Relaxed structures: In0.5Al0.5As0.875P0.125/In0.0625Ga0.9375As on In0.9375Ga0.0625P(001)

Each layer is strained to the substrate's lattice, and an alloy is one quasirandom cell.

Bulk In0.5Al0.5As0.875P0.125, strained in its (001) plane (8 Al, 14 As, 8 In and 2 P atoms), relaxed in r2SCAN+rVV10:
32
Lattice="8.283 0 0 0 8.283 0 0 0 11.6562" pbc="T T T"
In 0.041 0.006 0.64
Al 8.272 4.127 0.67
Al 4.16 4.167 0.709
Al 4.114 8.253 0.68
P 6.221 4.134 1.943
As 6.118 0.007 2.058
As 2.067 4.244 2.052
As 2.179 8.18 2.172
In 6.174 2.147 3.549
In 6.182 6.137 3.539
In 2.107 2.108 3.587
Al 2.098 6.171 3.578
As 0.097 6.205 4.97
As 8.271 2.074 5.087
As 4.038 6.095 5.088
As 4.151 2.181 5.204
In 0.035 4.178 6.61
Al 4.107 4.168 6.616
In 0.031 8.244 6.601
In 4.108 8.253 6.614
As 6.11 4.249 8.027
As 2.175 4.138 8.142
As 6.219 8.187 8.144
As 2.061 0.013 8.26
Al 2.097 6.178 9.536
Al 6.183 6.181 9.522
Al 2.054 2.117 9.579
In 6.217 2.111 9.559
As 8.276 6.089 10.835
P 0.1 2.189 10.943
As 4.147 6.202 10.94
As 4.034 2.079 11.046

Bulk In0.0625Ga0.9375As, strained in its (001) plane (In0.0625Ga0.9375As), relaxed in r2SCAN+rVV10:
{"group": "P-4m2", "cell": {"a": 8.283, "c": 11.029}, "sites": [["As", "4j", 0, 0.2499, 0.3749], ["As", "4j", 0, 0.261, 0.8679], ["As", "4k", 0.25, 0.5, 0.125], ["As", "4k", 0.2516, 0.5, 0.6228], ["Ga", "1b", 0.5, 0.5, 0], ["Ga", "1c", 0.5, 0.5, 0.5], ["Ga", "1d", 0, 0, 0.5], ["Ga", "2g", 0, 0.5, 0.4996], ["Ga", "2g", 0, 0.5, 0.9995], ["Ga", "8l", 0.2518, 0.252, 0.7479], ["In", "1a", 0, 0, 0]]}

A superlattice of the two layers (12 Al, 45 As, 22 Ga, 14 In and 3 P atoms), relaxed in r2SCAN:
96
Lattice="8.283 0 0 0 8.283 0 0 0 34.0316" pbc="T T T"
Al 4.173 4.158 0.713
Al 8.25 4.157 0.681
In 0.025 8.271 0.679
Al 4.126 8.265 0.658
P 6.215 4.147 1.965
As 2.067 4.235 2.036
As 6.099 0.003 2.078
As 2.194 8.19 2.161
In 2.106 2.11 3.586
In 6.17 2.149 3.556
In 6.171 6.143 3.561
Al 2.107 6.172 3.562
As 0.106 6.205 4.959
As 8.272 2.075 5.085
As 4.026 6.092 5.097
As 4.146 2.185 5.208
In 0.039 4.18 6.606
Al 4.105 4.168 6.621
In 0.036 8.241 6.594
In 4.106 8.254 6.612
As 6.112 4.251 8.023
As 2.174 4.137 8.142
As 6.222 8.186 8.134
As 2.06 0.013 8.255
Al 2.098 6.18 9.527
Al 6.185 6.184 9.514
Al 2.054 2.115 9.574
In 6.218 2.11 9.55
As 8.279 6.086 10.822
P 0.102 2.19 10.933
As 4.147 6.208 10.927
As 4.034 2.071 11.038
In 0.046 0.002 12.276
Al 8.276 4.128 12.315
Al 4.163 4.169 12.336
Al 4.112 8.249 12.337
P 6.213 4.136 13.565
As 6.133 0.004 13.695
As 2.084 4.251 13.689
As 2.166 8.17 13.827
In 2.109 2.114 15.215
In 6.173 2.154 15.17
In 6.189 6.129 15.167
Al 2.1 6.16 15.239
As 0.082 6.094 16.628
As 8.27 2.178 16.707
As 4.067 6.183 16.736
As 4.154 2.091 16.831
Ga 0.013 4.154 18.136
In 0.001 8.257 18.102
Ga 4.138 8.264 18.135
Ga 4.131 4.16 18.164
As 2.066 4.145 19.54
As 6.219 4.162 19.515
As 2.154 8.277 19.583
As 6.127 8.262 19.573
Ga 2.084 2.079 20.914
Ga 6.199 2.082 20.892
Ga 2.084 6.202 20.925
Ga 6.199 6.199 20.926
As 4.147 2.08 22.283
As 8.278 2.066 22.261
As 0 6.216 22.276
As 4.142 6.202 22.298
Ga 8.281 0.002 23.646
Ga 4.143 4.138 23.643
Ga 8.281 4.139 23.638
Ga 4.143 0.002 23.651
As 2.068 0.002 25.019
As 6.215 0.001 25.022
As 2.083 4.139 24.997
As 6.2 4.14 25
Ga 2.083 2.084 26.375
Ga 6.199 2.083 26.376
Ga 2.083 6.199 26.374
Ga 6.199 6.2 26.376
As 0 2.157 27.702
As 8.282 6.127 27.706
As 4.14 2.061 27.768
As 4.142 6.223 27.771
Ga 4.143 4.14 29.122
Ga 8.281 4.139 29.147
In 0.001 0.004 29.176
Ga 4.139 0.003 29.174
As 2.089 4.14 30.5
As 6.193 4.135 30.512
As 2.165 0.003 30.639
As 6.117 0.009 30.631
Ga 2.109 2.117 31.938
Ga 2.106 6.169 31.928
Ga 6.176 6.181 31.919
Ga 6.169 2.105 31.954
As 8.277 6.113 33.228
As 0.007 2.174 33.26
As 4.147 6.184 33.34
As 4.128 2.098 33.377
